Relaxed structures from a DFT study of interstitial N in a stack of monoclinic HfO2(010) between W(110) electrodes

They can include metastable forms and reference structures, such as a clean host or a free molecule. Learned potentials proposed many of the starting structures, and made any amorphous part.

A periodic cell (Hf56NO112W75), relaxed in r2SCAN:
244
Lattice="10.59 0 0 -1.6816 10.0883 0 0.0803 -0.7164 30.0287" pbc="T T T"
W 0.764 6.17 0.044
W 6.132 7.561 0.02
W 5.546 2.253 0.082
W 8.518 5.529 0.132
W 3.321 6.873 0.087
W 3.208 4.245 0.153
W 6.834 1.145 2.149
W 9.545 1.816 2.146
W 4.1 0.467 2.16
W 1.655 2.479 2.184
W 4.361 3.158 2.232
W 7.085 3.842 2.228
W 9.808 4.49 2.204
W 1.903 5.167 2.243
W 7.349 6.531 2.214
W -0.532 7.197 2.22
W 2.178 7.88 2.229
W 4.89 8.558 2.177
W 7.624 9.216 2.174
W -0.27 9.888 2.163
W 4.66 5.857 2.264
W 8.07 0.138 4.392
W 0.185 0.814 4.428
W 2.882 1.484 4.435
W 5.605 2.148 4.418
W 8.325 2.82 4.413
W 0.438 3.494 4.447
W 5.869 4.846 4.436
W 6.132 7.551 4.429
W 8.839 8.213 4.428
W 0.937 8.896 4.435
W 3.664 9.559 4.416
W 3.144 4.169 4.481
W 8.582 5.517 4.45
W 0.697 6.201 4.46
W 3.406 6.869 4.451
W 4.108 0.486 6.645
W 6.821 1.147 6.607
W 9.56 1.813 6.631
W 4.928 8.558 6.63
W 4.372 3.171 6.684
W 7.1 3.835 6.658
W -0.752 4.527 6.694
W 1.902 5.162 6.699
W 4.666 5.871 6.655
W 7.379 6.515 6.666
W -0.537 7.182 6.692
W 2.175 7.877 6.663
W 7.604 9.208 6.675
W -0.285 9.889 6.7
W 1.638 2.494 6.757
W 8.361 2.854 8.692
W 3.349 6.887 8.697
W 3.215 4.239 8.842
W 3.658 9.566 8.79
W 7.991 0.184 8.863
W 2.936 1.504 8.912
W 5.634 2.133 8.872
W 5.921 4.861 8.882
W 6.144 7.516 8.905
W 8.766 8.146 8.925
W 0.915 8.912 8.858
W 0.003 0.777 8.974
W 8.583 5.451 9.021
W 0.639 6.218 8.98
W 0.495 3.505 9.123
O 2.332 3.053 10.292
N -1.581 9.427 10.471
O 2.644 0.122 10.577
O 0.057 2.051 10.621
O 4.532 4.788 10.555
O 5.552 7.546 10.849
O 3.596 9.532 10.809
O 7.903 0.103 10.855
O 5.898 2.362 11.003
Hf 7.838 3.45 11.539
Hf 7.282 8.6 11.508
Hf 3.977 2.94 11.59
Hf 1.955 8.662 11.581
Hf 0.939 0.71 11.91
Hf 0.168 5.723 11.945
Hf 5.454 5.929 12.027
Hf 6.336 0.57 12.105
O 1.848 6.849 12.511
O 2.673 1.763 12.632
O 7.176 6.874 12.682
O 7.922 1.853 12.755
O 9.234 4.419 12.772
O 4.017 4.421 13.04
O 6.622 4.41 12.982
O 8.482 9.499 13.048
O 1.253 4.498 13.129
O 0.559 9.379 13.072
O 5.848 9.396 13.249
O 3.167 9.495 13.196
O 5.158 1.936 13.303
O -0.781 6.883 13.315
O 4.443 6.892 13.447
O 0.065 1.799 13.464
Hf 2.724 5.773 14.078
Hf 8.12 5.78 14.074
Hf 3.56 0.745 14.174
Hf 8.942 0.741 14.173
Hf -0.766 8.566 14.541
Hf 0.109 3.495 14.551
Hf 5.354 3.564 14.611
Hf 4.51 8.567 14.655
O 8.947 2.489 15.237
O 2.752 7.5 15.231
O 8.115 7.498 15.211
O 3.648 2.486 15.269
O 6.808 4.906 15.541
O 2.315 -0.137 15.605
O 1.532 4.908 15.623
O 9.47 4.925 15.599
O 4.971 -0.12 15.738
O 7.645 -0.12 15.676
O 10.287 -0.14 15.688
O 4.156 4.931 15.682
O 6.291 2.447 16.009
O 0.142 7.506 16.032
O 0.999 2.473 16.051
O 5.452 7.503 16.076
Hf 2.721 3.537 16.748
Hf 8.016 3.524 16.701
Hf 1.869 8.562 16.74
Hf 7.197 8.559 16.725
Hf 0.143 5.773 17.134
Hf 0.971 0.739 17.171
Hf 6.28 0.734 17.184
Hf 5.429 5.786 17.18
O 2.71 1.782 17.82
O 8.009 1.8 17.815
O 1.871 6.832 17.83
O 7.185 6.815 17.809
O 3.997 4.407 18.211
O 6.643 4.38 18.237
O 9.301 4.397 18.152
O 3.165 9.429 18.225
O 8.462 9.431 18.196
O 1.352 4.394 18.278
O 0.512 9.432 18.26
O 5.818 9.427 18.276
O 0.066 1.791 18.646
O 5.361 1.801 18.646
O -0.753 6.818 18.638
O 4.525 6.833 18.656
Hf 8.914 0.739 19.314
Hf 3.629 0.751 19.318
Hf 2.779 5.795 19.333
Hf 8.087 5.764 19.302
Hf -0.753 8.544 19.744
Hf 0.069 3.524 19.755
Hf 5.357 3.536 19.753
Hf 4.537 8.577 19.768
O 3.616 2.495 20.394
O 8.908 2.487 20.383
O 2.808 7.515 20.447
O 8.109 7.491 20.395
O 6.787 4.914 20.745
O 2.355 -0.142 20.767
O 7.635 -0.132 20.767
O 1.497 4.932 20.79
O 4.99 -0.12 20.881
O 10.286 -0.143 20.851
O 4.142 4.91 20.906
O 9.438 4.91 20.877
O 0.984 2.476 21.216
O 6.258 2.465 21.22
O 0.168 7.515 21.24
O 5.474 7.485 21.208
Hf 2.7 3.541 21.919
Hf 7.976 3.529 21.888
Hf 7.186 8.546 21.874
Hf 1.889 8.591 21.924
Hf 0.999 0.716 22.308
Hf 6.241 0.773 22.368
Hf 0.141 5.787 22.36
Hf 5.408 5.798 22.38
O 2.73 1.795 22.947
O 8.006 1.771 22.956
O 7.165 6.846 23.056
O 1.861 6.887 23.088
O 5.809 9.36 23.315
O 1.33 4.387 23.443
O 6.595 4.359 23.353
O 9.264 4.364 23.4
O 8.506 9.344 23.376
O 0.532 9.453 23.436
O 3.172 9.463 23.401
O 3.937 4.447 23.456
O 0.095 1.743 23.768
O -0.722 6.828 23.847
O 5.344 1.869 23.872
O 4.48 6.86 23.851
Hf 8.902 0.627 24.363
Hf 3.581 0.813 24.527
Hf 8.094 5.741 24.462
Hf 2.741 5.806 24.54
Hf -0.013 3.428 24.934
Hf 4.556 8.661 24.907
Hf 5.275 3.596 24.995
Hf -0.651 8.601 25.009
O 7.371 0.141 25.616
O 9.074 2.172 25.622
O 3.471 2.553 25.646
O 6.679 5.003 25.73
O 2.377 -0.109 25.925
O 4.944 -0.028 25.937
O 1.309 4.957 25.92
O 8.598 7.18 25.904
O 3.088 7.414 25.951
O 10.128 -0.395 26.088
O 9.256 4.631 26.13
O 3.954 4.949 26.224
O 5.841 7.607 26.292
O 0.535 7.583 26.411
O 0.847 2.413 26.507
O 6.131 2.676 26.597
Hf 2.441 3.611 27.088
Hf 1.976 8.903 27.158
Hf -0.21 5.958 27.313
Hf 6.415 0.757 27.376
Hf 9.931 1.251 27.378
Hf 7.499 4.09 27.362
Hf 7.499 8.095 27.358
Hf 4.514 6.585 27.485
O 8.24 -0.268 27.904
O 8.208 2.185 27.911
O 4.009 8.738 27.882
O 8.521 5.991 28.234
O 0.616 4.34 28.334
O 6.004 5.292 28.256
O 4.507 0.858 28.42
O 2.334 2.409 28.759
W 8.162 -0.593 29.934
W 2.999 0.707 29.867
W 8.372 2.203 29.938
W 0.523 2.707 29.945
W 3.728 8.712 29.887
W 0.321 -0.004 29.968
W 5.829 4.169 30.025
W 8.95 7.444 29.96
W 1.019 8.151 29.969

A periodic cell (Hf56NO112W75), relaxed in r2SCAN:
244
Lattice="10.59 0 0 -1.6816 10.0883 0 0.0803 -0.7164 30.0287" pbc="T T T"
W 5.767 4.859 -0.003
W 0.785 6.144 0.045
W 6.151 7.536 0.017
W 5.56 2.219 0.086
W 8.532 5.496 0.142
W 3.339 6.841 0.085
W 3.227 4.211 0.153
W 9.564 1.781 2.149
W 4.119 0.433 2.165
W 6.855 1.112 2.151
W 1.673 2.444 2.183
W 4.384 3.126 2.234
W 7.106 3.807 2.236
W 9.828 4.458 2.206
W 1.924 5.135 2.244
W 7.371 6.498 2.219
W -0.512 7.164 2.223
W 2.201 7.847 2.228
W 4.911 8.525 2.179
W 7.644 9.181 2.179
W -0.25 9.853 2.162
W 4.683 5.824 2.261
W 8.093 0.103 4.398
W 0.207 0.776 4.429
W 2.907 1.444 4.432
W 5.628 2.111 4.424
W 8.344 2.784 4.42
W 0.455 3.452 4.447
W 5.896 4.815 4.443
W 6.155 7.511 4.434
W 8.858 8.173 4.434
W 0.954 8.855 4.441
W 3.689 9.524 4.417
W 3.168 4.134 4.473
W 8.607 5.484 4.465
W 0.712 6.161 4.458
W 3.429 6.835 4.45
W 4.13 0.442 6.646
W 6.846 1.102 6.621
W 9.584 1.751 6.644
W 4.951 8.528 6.631
W 1.673 2.449 6.743
W 4.398 3.137 6.676
W 7.125 3.794 6.671
W -0.724 4.474 6.695
W 1.929 5.113 6.676
W 4.688 5.834 6.653
W 7.413 6.487 6.697
W -0.508 7.146 6.734
W 2.204 7.831 6.651
W 7.627 9.148 6.665
W -0.265 9.839 6.695
W 8.361 2.806 8.712
W 3.393 6.854 8.697
W 3.214 4.206 8.831
W 3.655 9.514 8.81
W 8.063 0.116 8.905
W 0.045 0.688 8.872
W 2.977 1.495 8.912
W 5.633 2.092 8.88
W 5.913 4.829 8.886
W 0.67 6.144 8.916
W 6.141 7.49 8.882
W 0.936 8.904 8.888
W 8.518 5.372 9.041
W 0.477 3.456 9.088
W 8.884 8.113 9.089
O 2.307 3.026 10.281
N 0.176 7.587 10.386
O 0.056 1.867 10.544
O 2.536 0.201 10.573
O 4.508 4.786 10.558
O 3.565 9.545 10.821
O 7.909 0.072 10.874
O 5.552 7.528 10.854
O 5.887 2.372 11
Hf 7.814 3.492 11.541
Hf 7.272 8.543 11.473
Hf 3.967 2.955 11.581
Hf 1.87 8.665 11.553
Hf 0.091 5.88 11.88
Hf 0.973 0.804 11.973
Hf 5.42 5.932 12.041
Hf 6.317 0.576 12.102
O 1.882 6.868 12.469
O 2.64 1.825 12.684
O 7.915 1.874 12.726
O 7.138 6.888 12.706
O 9.192 4.491 12.752
O 8.489 9.556 12.897
O 3.978 4.434 13.042
O 6.585 4.426 13.001
O 1.173 4.605 13.118
O 0.535 9.42 13.089
O 3.143 9.515 13.196
O 5.137 1.956 13.295
O 5.826 9.431 13.274
O 0.05 1.864 13.447
O -0.808 6.923 13.364
O 4.431 6.903 13.466
Hf 8.925 0.771 14.144
Hf 2.686 5.799 14.06
Hf 8.091 5.803 14.088
Hf 3.564 0.754 14.189
Hf 0.089 3.568 14.538
Hf 5.33 3.585 14.615
Hf -0.775 8.588 14.56
Hf 4.486 8.588 14.65
O 8.919 2.525 15.206
O 2.71 7.53 15.218
O 8.085 7.544 15.203
O 3.645 2.498 15.285
O 2.307 -0.113 15.617
O 10.276 -0.101 15.64
O 1.512 4.935 15.622
O 6.787 4.932 15.552
O 9.448 4.958 15.607
O 4.959 -0.098 15.744
O 7.638 -0.084 15.679
O 4.135 4.952 15.686
O 0.979 2.507 16.034
O 6.278 2.471 16.01
O 0.115 7.537 16.047
O 5.422 7.536 16.089
Hf 8.003 3.542 16.698
Hf 2.706 3.562 16.744
Hf 1.858 8.583 16.749
Hf 7.174 8.589 16.72
Hf 0.129 5.794 17.144
Hf 0.959 0.775 17.159
Hf 6.272 0.756 17.184
Hf 5.414 5.809 17.179
O 2.69 1.809 17.822
O 8.002 1.823 17.814
O 7.173 6.841 17.804
O 1.86 6.852 17.832
O 3.985 4.427 18.214
O 6.632 4.403 18.238
O 9.289 4.419 18.152
O 3.154 9.449 18.228
O 8.453 9.462 18.172
O 1.34 4.417 18.28
O 0.499 9.459 18.262
O 5.807 9.452 18.281
O 0.055 1.816 18.642
O 5.349 1.823 18.645
O -0.764 6.839 18.642
O 4.515 6.852 18.662
Hf 3.618 0.773 19.318
Hf 8.907 0.76 19.313
Hf 2.771 5.814 19.337
Hf 8.074 5.786 19.298
Hf -0.759 8.566 19.744
Hf 0.061 3.543 19.759
Hf 5.349 3.556 19.754
Hf 4.53 8.596 19.773
O 3.609 2.514 20.396
O 8.901 2.505 20.384
O 2.801 7.533 20.45
O 8.099 7.515 20.388
O 6.781 4.933 20.747
O 2.351 -0.124 20.771
O 7.632 -0.114 20.77
O 10.282 -0.122 20.844
O 1.491 4.949 20.794
O 4.984 -0.1 20.883
O 4.135 4.928 20.91
O 9.43 4.931 20.877
O 0.979 2.492 21.218
O 6.253 2.483 21.222
O 0.16 7.535 21.241
O 5.467 7.503 21.213
Hf 7.971 3.547 21.89
Hf 2.696 3.556 21.924
Hf 1.885 8.609 21.928
Hf 7.183 8.562 21.876
Hf 0.997 0.73 22.31
Hf 6.238 0.789 22.369
Hf 0.137 5.804 22.362
Hf 5.406 5.812 22.382
O 2.726 1.81 22.953
O 8.003 1.789 22.959
O 1.859 6.901 23.091
O 7.165 6.862 23.06
O 5.807 9.376 23.316
O 1.327 4.404 23.447
O 6.595 4.375 23.357
O 9.264 4.38 23.4
O 8.506 9.361 23.372
O 0.531 9.468 23.441
O 3.172 9.476 23.403
O 3.937 4.459 23.461
O 0.091 1.759 23.766
O -0.725 6.845 23.849
O 5.344 1.882 23.875
O 4.479 6.872 23.852
Hf 8.903 0.642 24.362
Hf 3.584 0.825 24.531
Hf 2.743 5.82 24.544
Hf 8.097 5.755 24.466
Hf -0.007 3.44 24.936
Hf 4.563 8.671 24.911
Hf 5.278 3.606 25.003
Hf -0.642 8.611 25.018
O 7.381 0.146 25.622
O 9.08 2.182 25.627
O 3.477 2.562 25.654
O 6.689 5.007 25.736
O 2.386 -0.098 25.932
O 4.954 -0.021 25.937
O 1.317 4.966 25.927
O 8.618 7.179 25.926
O 3.099 7.421 25.956
O 10.135 -0.389 26.086
O 9.267 4.639 26.122
O 3.961 4.955 26.228
O 5.855 7.611 26.288
O 0.55 7.593 26.409
O 0.855 2.419 26.504
O 6.142 2.677 26.597
Hf 2.447 3.617 27.1
Hf 1.991 8.913 27.166
Hf -0.198 5.965 27.31
Hf 6.424 0.762 27.38
Hf 9.945 1.254 27.377
Hf 7.518 4.089 27.362
Hf 7.509 8.101 27.366
Hf 4.533 6.588 27.484
O 8.248 -0.268 27.909
O 8.223 2.182 27.916
O 4.024 8.734 27.885
O 8.544 5.942 28.25
O 0.614 4.332 28.335
O 6.018 5.28 28.262
O 4.509 0.845 28.41
O 2.345 2.388 28.754
W 8.177 -0.615 29.937
W 3.016 0.68 29.868
W 8.387 2.177 29.944
W 3.744 8.681 29.889
W 0.334 -0.034 29.967
W 0.542 2.678 29.952
W 8.966 7.416 29.956
W 1.037 8.125 29.969

A periodic cell (Hf56NO112W75), relaxed in r2SCAN:
244
Lattice="10.59 0 0 -1.6816 10.0883 0 0.0803 -0.7164 30.0287" pbc="T T T"
W 0.737 6.171 0.045
W 6.104 7.557 0.022
W 5.517 2.25 0.083
W 8.486 5.526 0.137
W 3.295 6.87 0.082
W 3.18 4.242 0.155
W 6.8 1.146 2.147
W 9.509 1.816 2.147
W 4.065 0.467 2.16
W 1.624 2.478 2.181
W 4.329 3.16 2.233
W 7.049 3.841 2.232
W 9.773 4.489 2.204
W 1.868 5.168 2.243
W 7.312 6.531 2.217
W -0.568 7.196 2.223
W 2.142 7.882 2.224
W 4.853 8.559 2.177
W 7.59 9.214 2.174
W -0.305 9.885 2.165
W 4.625 5.857 2.262
W 8.03 0.14 4.391
W 0.149 0.811 4.417
W 2.845 1.486 4.431
W 5.565 2.151 4.422
W 8.283 2.824 4.416
W 0.392 3.489 4.447
W 5.828 4.852 4.445
W 3.361 6.873 4.449
W 6.089 7.552 4.424
W 8.794 8.204 4.434
W 0.897 8.893 4.433
W 3.62 9.563 4.411
W 3.101 4.172 4.477
W 8.538 5.518 4.46
W 0.651 6.199 4.459
W 4.072 0.486 6.645
W 6.778 1.151 6.609
W 9.523 1.792 6.631
W 4.599 5.885 6.649
W 4.876 8.571 6.616
W 7.557 9.2 6.645
W 1.611 2.493 6.747
W 4.325 3.182 6.689
W 7.049 3.842 6.665
W 9.802 4.527 6.693
W 1.849 5.159 6.702
W 7.317 6.507 6.707
W -0.583 7.176 6.702
W 2.122 7.878 6.666
W -0.311 9.885 6.675
W 8.342 2.828 8.658
W 3.294 6.896 8.709
W 3.139 4.226 8.85
W 6.008 7.602 8.849
W 3.617 9.572 8.782
W 8.001 0.167 8.901
W 0.011 0.752 8.851
W 2.924 1.502 8.92
W 5.594 2.149 8.891
W 5.802 4.869 8.918
W 8.766 8.183 8.928
W 0.82 8.92 8.885
W 8.513 5.496 9.048
W 0.567 6.229 8.995
W 0.418 3.494 9.11
O 2.272 3.012 10.304
N 7.053 5.111 10.49
O 2.577 0.124 10.608
O 0.029 1.866 10.566
O 4.336 4.833 10.586
O 3.59 9.603 10.807
O 7.934 0.107 10.87
O 5.579 7.528 10.85
O 5.878 2.379 11.004
Hf 7.892 3.483 11.518
Hf 7.278 8.539 11.456
Hf 3.961 2.953 11.588
Hf 1.978 8.679 11.568
Hf 1 0.77 11.952
Hf 0.231 5.748 11.964
Hf 5.55 5.84 11.992
Hf 6.356 0.591 12.131
O 1.904 6.868 12.509
O 2.674 1.787 12.679
O 7.204 6.9 12.721
O 7.907 1.863 12.794
O 9.289 4.444 12.755
O 8.534 9.529 12.878
O 4.079 4.396 13.063
O 6.681 4.397 13.116
O 1.311 4.507 13.125
O 0.593 9.389 13.085
O 3.201 9.486 13.197
O 5.169 1.931 13.311
O -0.739 6.883 13.329
O 5.882 9.402 13.251
O 0.095 1.831 13.444
O 4.512 6.87 13.443
Hf 8.968 0.75 14.138
Hf 2.798 5.78 14.069
Hf 8.141 5.775 14.082
Hf 3.611 0.738 14.197
Hf -0.719 8.554 14.545
Hf 0.15 3.522 14.559
Hf 5.402 3.565 14.629
Hf 4.559 8.54 14.633
O 8.994 2.486 15.237
O 2.792 7.494 15.23
O 8.154 7.509 15.211
O 3.691 2.471 15.297
O 2.357 -0.14 15.618
O 10.335 -0.137 15.636
O 1.571 4.912 15.621
O 6.85 4.92 15.604
O 9.51 4.928 15.6
O 5.013 -0.13 15.735
O 7.693 -0.115 15.672
O 4.194 4.931 15.692
O 6.341 2.439 16.015
O 1.035 2.475 16.04
O 0.181 7.507 16.025
O 5.487 7.506 16.087
Hf 2.756 3.541 16.747
Hf 8.056 3.517 16.704
Hf 1.913 8.561 16.74
Hf 7.229 8.563 16.714
Hf 0.178 5.775 17.139
Hf 1.003 0.742 17.162
Hf 6.317 0.728 17.181
Hf 5.47 5.786 17.187
O 2.727 1.786 17.828
O 8.038 1.798 17.825
O 1.902 6.832 17.831
O 7.215 6.826 17.82
O 4.028 4.406 18.217
O 9.333 4.401 18.154
O 3.194 9.427 18.227
O 8.494 9.441 18.175
O 1.381 4.396 18.28
O 6.678 4.379 18.256
O 0.542 9.431 18.26
O 5.849 9.426 18.28
O 0.092 1.793 18.641
O 5.385 1.8 18.642
O -0.726 6.821 18.636
O 4.552 6.834 18.665
Hf 8.942 0.738 19.314
Hf 3.654 0.752 19.316
Hf 2.808 5.795 19.337
Hf 8.112 5.764 19.304
Hf -0.727 8.547 19.74
Hf 0.093 3.525 19.753
Hf 5.381 3.535 19.753
Hf 4.562 8.578 19.768
O 3.639 2.493 20.398
O 8.932 2.486 20.387
O 8.133 7.494 20.396
O 2.829 7.515 20.451
O 2.375 -0.14 20.769
O 7.658 -0.131 20.771
O 10.309 -0.143 20.848
O 1.518 4.933 20.793
O 6.809 4.917 20.755
O 5.011 -0.12 20.883
O 4.163 4.908 20.909
O 9.46 4.91 20.878
O 1.004 2.476 21.217
O 6.279 2.463 21.222
O 0.187 7.516 21.239
O 5.493 7.485 21.213
Hf 2.718 3.54 21.917
Hf 7.994 3.528 21.887
Hf 7.204 8.544 21.874
Hf 1.906 8.592 21.922
Hf 1.014 0.717 22.309
Hf 6.255 0.773 22.37
Hf 0.155 5.789 22.362
Hf 5.423 5.798 22.383
O 2.74 1.796 22.95
O 8.018 1.771 22.96
O 7.178 6.847 23.062
O 1.872 6.888 23.09
O 5.82 9.358 23.318
O 1.341 4.387 23.447
O 6.608 4.358 23.358
O 9.276 4.364 23.402
O 8.517 9.345 23.379
O 0.543 9.452 23.438
O 3.182 9.465 23.404
O 3.947 4.448 23.459
O 0.103 1.742 23.771
O 5.351 1.871 23.874
O -0.712 6.826 23.852
O 4.488 6.859 23.854
Hf 8.908 0.625 24.364
Hf 3.586 0.813 24.528
Hf 8.101 5.737 24.465
Hf 2.747 5.805 24.542
Hf -0.009 3.428 24.933
Hf 4.559 8.661 24.907
Hf 5.277 3.597 24.994
Hf -0.648 8.602 25.009
O 7.371 0.144 25.619
O 9.077 2.171 25.622
O 3.469 2.555 25.647
O 6.677 5.006 25.732
O 2.377 -0.105 25.925
O 4.946 -0.027 25.939
O 1.307 4.958 25.924
O 8.601 7.18 25.908
O 3.086 7.417 25.95
O 10.125 -0.395 26.093
O 9.252 4.628 26.13
O 3.951 4.95 26.227
O 5.837 7.608 26.297
O 0.533 7.588 26.42
O 0.844 2.412 26.51
O 6.124 2.678 26.602
Hf 2.436 3.609 27.09
Hf 1.973 8.91 27.163
Hf -0.22 5.96 27.31
Hf 6.408 0.76 27.376
Hf 9.923 1.254 27.376
Hf 7.491 4.094 27.365
Hf 7.495 8.096 27.36
Hf 4.505 6.587 27.485
O 8.231 -0.268 27.908
O 8.198 2.185 27.91
O 4.003 8.738 27.884
O 8.509 5.991 28.234
O 0.591 4.337 28.337
O 5.992 5.294 28.258
O 4.483 0.848 28.417
O 2.31 2.408 28.762
W 8.135 -0.597 29.936
W 2.97 0.704 29.87
W 8.344 2.204 29.938
W 0.492 2.716 29.949
W 3.704 8.708 29.882
W 0.292 -0.003 29.975
W 5.799 4.167 30.024
W 8.923 7.443 29.961
W 0.995 8.149 29.97

A periodic cell (Hf56NO112W75), relaxed in r2SCAN:
244
Lattice="10.59 0 0 -1.6816 10.0883 0 0.0803 -0.7164 30.0287" pbc="T T T"
W 0.714 6.168 0.037
W 6.089 7.557 0.017
W 5.496 2.249 0.075
W 8.47 5.52 0.137
W 3.268 6.871 0.074
W 3.157 4.244 0.151
W 6.775 1.143 2.142
W 9.486 1.813 2.143
W 4.041 0.464 2.152
W 1.596 2.477 2.181
W 4.303 3.157 2.223
W 7.026 3.838 2.22
W 9.752 4.489 2.201
W 1.842 5.169 2.238
W 7.288 6.529 2.21
W -0.59 7.196 2.217
W 2.116 7.877 2.221
W 4.828 8.557 2.169
W 7.566 9.213 2.17
W -0.328 9.886 2.157
W 4.599 5.859 2.253
W 8.005 0.134 4.386
W 0.119 0.816 4.421
W 2.815 1.483 4.426
W 5.534 2.141 4.406
W 8.256 2.82 4.397
W 0.369 3.494 4.441
W 5.795 4.846 4.424
W 8.519 5.519 4.447
W 3.335 6.868 4.449
W 6.066 7.549 4.418
W 8.772 8.211 4.425
W 0.871 8.891 4.433
W 3.594 9.554 4.407
W 3.07 4.17 4.472
W 0.626 6.197 4.464
W 4.029 0.473 6.636
W 6.747 1.135 6.59
W 9.487 1.798 6.632
W 7.004 3.834 6.605
W 4.58 5.873 6.647
W 4.855 8.558 6.615
W 1.57 2.508 6.727
W 4.284 3.175 6.676
W 9.749 4.514 6.705
W 1.824 5.166 6.712
W 7.296 6.512 6.662
W -0.598 7.194 6.697
W 2.104 7.876 6.677
W 7.535 9.201 6.655
W -0.34 9.893 6.681
W 8.136 2.877 8.672
W 3.308 6.872 8.725
W 5.481 2.054 8.844
W 3.613 9.538 8.788
W 7.962 0.188 8.886
W -0.054 0.827 8.867
W 2.799 1.498 8.889
W 3.163 4.221 8.864
W 5.853 4.811 8.887
W 6.04 7.491 8.852
W 8.734 8.223 8.918
W 0.783 8.934 8.898
W 8.581 5.544 8.961
W 0.577 6.233 9.001
W 0.394 3.493 9.101
N 7.483 4.272 10.189
O 2.222 3.04 10.32
O 2.636 0.148 10.635
O 4.543 4.756 10.602
O -0.156 2.006 10.724
O 3.652 9.454 10.802
O 7.915 0.099 10.859
O 5.571 2.1 10.88
O 5.607 7.453 10.858
Hf 8.776 3.128 11.426
Hf 7.276 8.535 11.43
Hf 3.91 2.96 11.597
Hf 1.993 8.671 11.569
Hf 1.021 0.738 11.918
Hf 0.32 5.794 11.992
Hf 6.33 0.608 12.095
Hf 5.57 5.822 12.089
O 1.974 6.883 12.543
O 7.307 6.838 12.607
O 2.648 1.791 12.708
O 7.934 1.863 12.732
O 9.426 4.446 12.844
O 8.546 9.538 12.856
O 4.093 4.408 13.072
O 1.384 4.52 13.149
O 0.592 9.4 13.088
O 6.694 4.477 13.203
O 3.209 9.51 13.193
O 5.199 1.954 13.326
O -0.698 6.89 13.336
O 5.895 9.409 13.251
O 0.062 1.863 13.39
O 4.568 6.866 13.469
Hf 8.98 0.737 14.141
Hf 2.836 5.771 14.116
Hf 8.162 5.751 14.079
Hf 3.625 0.759 14.207
Hf -0.704 8.551 14.543
Hf 0.181 3.531 14.563
Hf 5.45 3.58 14.626
Hf 4.578 8.573 14.643
O 9.005 2.486 15.224
O 2.816 7.512 15.234
O 8.14 7.517 15.173
O 3.706 2.483 15.303
O 2.373 -0.138 15.622
O 10.344 -0.131 15.622
O 1.595 4.915 15.643
O 9.54 4.924 15.609
O 5.029 -0.116 15.74
O 7.703 -0.11 15.673
O 4.222 4.941 15.695
O 6.891 4.932 15.661
O 6.364 2.445 16.024
O 1.053 2.467 16.037
O 0.186 7.512 16.033
O 5.494 7.517 16.094
Hf 8.082 3.517 16.711
Hf 1.927 8.567 16.745
Hf 7.24 8.558 16.711
Hf 2.778 3.535 16.757
Hf 1.016 0.741 17.165
Hf 6.329 0.739 17.192
Hf 0.193 5.778 17.15
Hf 5.493 5.788 17.192
O 2.737 1.785 17.835
O 8.053 1.798 17.831
O 1.916 6.837 17.833
O 7.234 6.835 17.823
O 4.046 4.409 18.219
O 9.35 4.404 18.162
O 3.205 9.432 18.23
O 8.507 9.442 18.169
O 1.397 4.397 18.288
O 6.697 4.382 18.276
O 0.554 9.432 18.264
O 5.862 9.428 18.281
O 0.104 1.795 18.641
O 5.394 1.805 18.648
O -0.713 6.823 18.644
O 4.566 6.835 18.671
Hf 8.954 0.737 19.317
Hf 3.665 0.754 19.325
Hf 2.821 5.798 19.34
Hf 8.123 5.765 19.312
Hf -0.718 8.549 19.743
Hf 0.103 3.527 19.755
Hf 5.392 3.541 19.759
Hf 4.572 8.58 19.769
O 3.646 2.497 20.401
O 8.942 2.486 20.389
O 8.14 7.498 20.399
O 2.837 7.519 20.452
O 2.383 -0.138 20.772
O 7.666 -0.129 20.771
O 10.317 -0.142 20.847
O 1.525 4.937 20.796
O 6.817 4.923 20.766
O 5.019 -0.118 20.884
O 4.171 4.912 20.911
O 9.467 4.912 20.88
O 1.011 2.478 21.219
O 6.287 2.466 21.224
O 0.192 7.519 21.242
O 5.499 7.488 21.216
Hf 2.723 3.544 21.918
Hf 8.001 3.529 21.889
Hf 7.208 8.546 21.875
Hf 1.912 8.594 21.924
Hf 1.018 0.719 22.31
Hf 6.258 0.777 22.373
Hf 0.159 5.792 22.365
Hf 5.429 5.802 22.386
O 2.742 1.799 22.95
O 8.021 1.773 22.961
O 1.873 6.892 23.092
O 7.18 6.852 23.067
O 5.822 9.36 23.318
O 1.344 4.39 23.448
O 6.613 4.36 23.363
O 9.279 4.367 23.401
O 8.52 9.347 23.379
O 0.545 9.454 23.439
O 3.184 9.469 23.403
O 3.95 4.451 23.458
O 0.104 1.743 23.769
O 5.351 1.875 23.873
O -0.714 6.828 23.854
O 4.488 6.862 23.854
Hf 8.909 0.624 24.365
Hf 3.585 0.817 24.527
Hf 8.101 5.736 24.467
Hf 2.747 5.807 24.543
Hf -0.01 3.428 24.931
Hf 4.558 8.664 24.905
Hf 5.275 3.601 24.994
Hf -0.649 8.606 25.009
O 7.368 0.148 25.617
O 9.074 2.173 25.619
O 3.464 2.559 25.646
O 6.672 5.013 25.734
O 2.372 -0.098 25.923
O 4.943 -0.024 25.935
O 1.302 4.962 25.924
O 8.607 7.178 25.919
O 3.083 7.421 25.947
O 10.12 -0.394 26.091
O 9.246 4.627 26.122
O 3.946 4.954 26.225
O 5.833 7.611 26.296
O 0.533 7.593 26.415
O 0.839 2.413 26.508
O 6.116 2.682 26.6
Hf 2.429 3.611 27.088
Hf 1.967 8.916 27.159
Hf -0.233 5.966 27.297
Hf 6.4 0.763 27.372
Hf 9.914 1.258 27.374
Hf 7.484 4.097 27.366
Hf 7.489 8.102 27.358
Hf 4.496 6.592 27.482
O 8.22 -0.265 27.905
O 8.186 2.186 27.905
O 3.993 8.743 27.884
O 8.501 5.97 28.236
O 0.567 4.341 28.332
O 5.978 5.296 28.259
O 4.462 0.848 28.408
O 2.286 2.409 28.758
W 8.117 -0.6 29.932
W 2.953 0.703 29.859
W 8.325 2.198 29.936
W 0.476 2.705 29.944
W 3.684 8.707 29.882
W 0.276 -0.009 29.968
W 5.776 4.166 30.017
W 8.902 7.436 29.954
W 0.971 8.146 29.964
